Relaxed crystal structures

CuCr2S4 (Fd-3m), relaxed in PBE:
{"group": "Fd-3m", "origin": 2, "cell": {"a": 9.845}, "sites": [["Cu", "8a", 0.125, 0.125, 0.125], ["Cr", "16d", 0.5, 0.5, 0.5], ["S", "32e", 0.2579, 0.2579, 0.2579]]}

CrS2 (P2/c), relaxed in PBE:
{"group": "P2/c", "cell": {"a": 6.99, "b": 3.173, "c": 5.508, "beta": 90.27}, "sites": [["Cr", "2e", 0, 0.2182, 0.25], ["S", "4g", 0.2064, 0.2635, 0.5821]]}

Cr2S15 (R3), relaxed in PBE:
{"group": "R3", "cell": {"a": 16.03, "c": 6.176}, "sites": [["Cr", "3a", 0, 0, 0], ["Cr", "3a", 0, 0, 0.4581], ["S", "9b", 0.1049, 0.1289, 0.2303], ["S", "9b", 0.0607, 0.2333, 0.2292], ["S", "9b", 0.1313, 0.3155, 0.4959], ["S", "9b", 0.2639, 0.4285, 0.4058], ["S", "9b", 0.2404, 0.5468, 0.397]]}

CrAsS4 (C2/m), relaxed in PBE:
{"group": "C2/m", "cell": {"a": 11.483, "b": 7.24, "c": 7.171, "beta": 89.74}, "sites": [["Cr", "4g", 0, 0.2468, 0], ["As", "4i", 0.7881, 0, 0.1323], ["S", "8j", 0.8641, 0.25, 0.2503], ["S", "4i", 0.1137, 0, 0.1407], ["S", "4i", 0.5899, 0, 0.1712]]}

CrAsS4 (P2/c), relaxed in PBE:
{"group": "P2/c", "cell": {"a": 6.853, "b": 6.875, "c": 5.883, "beta": 88.35}, "sites": [["Cr", "2e", 0, 0.1159, 0.25], ["As", "2e", 0, 0.6267, 0.25], ["S", "4g", 0.1985, 0.1277, 0.5788], ["S", "4g", 0.197, 0.637, 0.584]]}

CrSbS8 (P1), relaxed in PBE:
{"group": "P1", "cell": {"a": 14.886, "b": 7.108, "c": 6.179, "alpha": 90.01, "beta": 89.86, "gamma": 90.3}, "sites": [["Cr", "1a", 0, 0.122, 0.25], ["Cr", "1a", 0.0001, 0.8786, 0.75], ["Sb", "1a", 0.0001, 0.6343, 0.25], ["Sb", "1a", 0, 0.3664, 0.75], ["S", "1a", 0.0914, 0.1131, 0.5733], ["S", "1a", 0.9086, 0.111, 0.9266], ["S", "1a", 0.9086, 0.8874, 0.4265], ["S", "1a", 0.0915, 0.8896, 0.0735], ["S", "1a", 0.0952, 0.6419, 0.5974], ["S", "1a", 0.9049, 0.6399, 0.9028], ["S", "1a", 0.9049, 0.3588, 0.4025], ["S", "1a", 0.0952, 0.3608, 0.0975], ["S", "1a", 0.4952, 0.6569, 0.9648], ["S", "1a", 0.6109, 0.5033, 1.016], ["S", "1a", 0.6603, 0.41, 0.722], ["S", "1a", 0.6187, 0.1351, 0.6719], ["S", "1a", 0.5063, 0.1345, 0.4755], ["S", "1a", 0.392, 0.1168, 0.6653], ["S", "1a", 0.3412, 0.3843, 0.7125], ["S", "1a", 0.3839, 0.4853, 0.0092]]}

CrAsS4 (P2/m), relaxed in PBE:
{"group": "P2/m", "cell": {"a": 6.762, "b": 6.702, "c": 6.056, "beta": 91.64}, "sites": [["Cr", "2i", 0, 0.233, 0], ["As", "1c", 0, 0, 0.5], ["As", "1f", 0, 0.5, 0.5], ["S", "4o", 0.2035, 0.2465, 0.3231], ["S", "2m", 0.2046, 0, 0.835], ["S", "2n", 0.187, 0.5, 0.8484]]}

CrAsS8 (P1), relaxed in PBE:
{"group": "P1", "cell": {"a": 15.075, "b": 6.877, "c": 5.89, "alpha": 90.04, "beta": 89.66, "gamma": 91.14}, "sites": [["Cr", "1a", 0, 0.116, 0.27], ["Cr", "1a", 0, 0.8837, 0.7706], ["As", "1a", 0.0001, 0.6268, 0.2703], ["As", "1a", 0, 0.3729, 0.7702], ["S", "1a", 0.0901, 0.1312, 0.6042], ["S", "1a", 0.9098, 0.1235, 0.9362], ["S", "1a", 0.9099, 0.8684, 0.4363], ["S", "1a", 0.0903, 0.8762, 0.1044], ["S", "1a", 0.0895, 0.6408, 0.6095], ["S", "1a", 0.9106, 0.6331, 0.9313], ["S", "1a", 0.9105, 0.359, 0.4309], ["S", "1a", 0.0895, 0.3667, 0.1095], ["S", "1a", 0.4994, 0.696, 0.9816], ["S", "1a", 0.6124, 0.5362, 0.0338], ["S", "1a", 0.6591, 0.4355, 0.7255], ["S", "1a", 0.6147, 0.1513, 0.6792], ["S", "1a", 0.5031, 0.1504, 0.4769], ["S", "1a", 0.3905, 0.1367, 0.679], ["S", "1a", 0.3434, 0.4148, 0.7255], ["S", "1a", 0.3877, 0.5216, 0.0338]]}
